Relaxed surfaces of VO2 (P42/mnm)

Miller indices refer to the conventional cell with roughly a = 4.5 Å, c = 2.9 Å. A slab's termination, or an adsorbate's site, needn't be the most stable one. Unless it was free, the lattice is the bulk crystal's, which may come from another functional.

A (001) slab (32 O and 16 V atoms, net moment 16 μB), relaxed in r2SCAN:
48
Lattice="4.5402 0 0 0 9.0805 0 0 0 25.878" pbc="T T F"
O 1.188 3.378 7.104
O 3.352 5.702 7.104
V 0 4.54 7.644
O 0.948 1.023 8.619
V 1.954 2.412 8.646
V 2.587 6.669 8.646
O 3.593 8.058 8.619
O 3.594 3.592 8.723
O 0.946 5.489 8.723
V 0 0 9.837
O 3.147 1.393 10.022
O 1.393 7.687 10.022
O 1.328 3.206 10.151
O 3.212 5.874 10.151
V 0 4.54 10.376
O 0.911 0.854 11.427
O 3.63 8.227 11.427
V 2.331 2.081 11.47
V 2.21 6.999 11.47
O 3.618 3.59 11.585
O 0.922 5.49 11.585
V 0 0 12.844
O 3.163 1.384 12.921
O 1.378 7.697 12.921
O 1.378 3.156 12.957
V 0 4.54 13.034
O 3.163 5.924 12.957
O 0.922 0.95 14.292
O 3.618 8.131 14.292
V 2.21 2.459 14.408
V 2.331 6.621 14.408
O 3.63 3.686 14.451
O 0.911 5.394 14.451
V 0 0 15.502
O 3.212 1.334 15.727
O 1.328 7.746 15.727
O 1.393 3.147 15.856
O 3.147 5.933 15.856
V 0 4.54 16.041
O 0.946 0.949 17.155
V 2.587 2.129 17.232
V 1.954 6.952 17.232
O 3.594 8.132 17.155
O 3.593 3.517 17.259
O 0.948 5.563 17.259
V 0 0 18.234
O 3.352 1.162 18.774
O 1.188 7.918 18.774

A (201) slab (28 O and 14 V atoms, net moment 14 μB), relaxed in r2SCAN:
42
Lattice="4.5402 0 0 0 7.2552 0 0 0 26.4247" pbc="T T F"
O 0.351 2.704 6.422
O 3.429 0.435 7.115
V 4.458 1.755 7.609
O 3.247 5.271 8.095
V 2.513 6.761 8.447
O 1.383 1.189 8.456
O 3.693 2.779 8.875
O 0.995 6.001 9.287
V 4.455 4.48 9.358
O 3.29 0.188 9.852
V 2.271 1.936 10.094
O 1.352 3.549 10.17
O 3.655 4.943 10.802
V 0.148 6.652 11.057
O 1.009 1.06 11.15
O 3.243 2.416 11.637
V 2.224 4.01 11.904
O 1.425 5.744 12.054
O 3.668 7.157 12.586
V 0.047 1.54 12.748
O 0.92 3.248 12.958
O 3.19 4.628 13.466
V 2.317 6.337 13.676
O 1.398 0.719 13.839
O 3.695 2.132 14.371
V 4.494 3.866 14.52
O 0.973 5.461 14.788
O 3.279 6.817 15.274
V 2.418 1.225 15.368
O 1.385 2.934 15.622
O 3.622 4.327 16.254
V 0.001 5.94 16.33
O 1.02 0.434 16.572
O 3.265 1.876 17.138
V 2.185 3.397 17.067
O 1.423 5.097 17.549
V 0.243 1.115 17.978
O 3.653 6.687 17.969
O 0.977 2.606 18.33
V 2.188 6.122 18.816
O 1.159 0.186 19.309
O 2.621 5.173 20.002

A (101) slab (20 O and 10 V atoms, net moment 10 μB), relaxed in r2SCAN:
30
Lattice="4.5402 0 0 0 5.3498 0 0 0 25.6069" pbc="T T F"
O 3.556 0.132 7.252
O 3.254 2.807 7.252
V 4.429 1.276 8.089
V 2.382 3.951 8.089
O 1.33 0.294 8.568
O 0.94 2.969 8.568
O 3.643 1.414 9.642
O 3.167 4.089 9.642
V 2.212 0.322 10.437
V 0.058 2.997 10.437
O 1.378 1.863 11.076
O 0.893 4.538 11.076
O 3.159 0.268 12.077
O 3.651 2.943 12.077
V 2.27 1.815 12.803
V 0 4.49 12.803
O 0.889 0.686 13.529
O 1.381 3.361 13.529
O 3.163 1.766 14.531
O 3.648 4.441 14.531
V 4.482 0.633 15.17
V 2.328 3.308 15.17
O 0.897 2.215 15.965
O 1.373 4.89 15.965
O 3.6 0.661 17.039
O 3.21 3.336 17.039
V 0.112 2.353 17.518
V 2.159 5.028 17.518
O 1.286 0.823 18.355
O 0.984 3.498 18.355
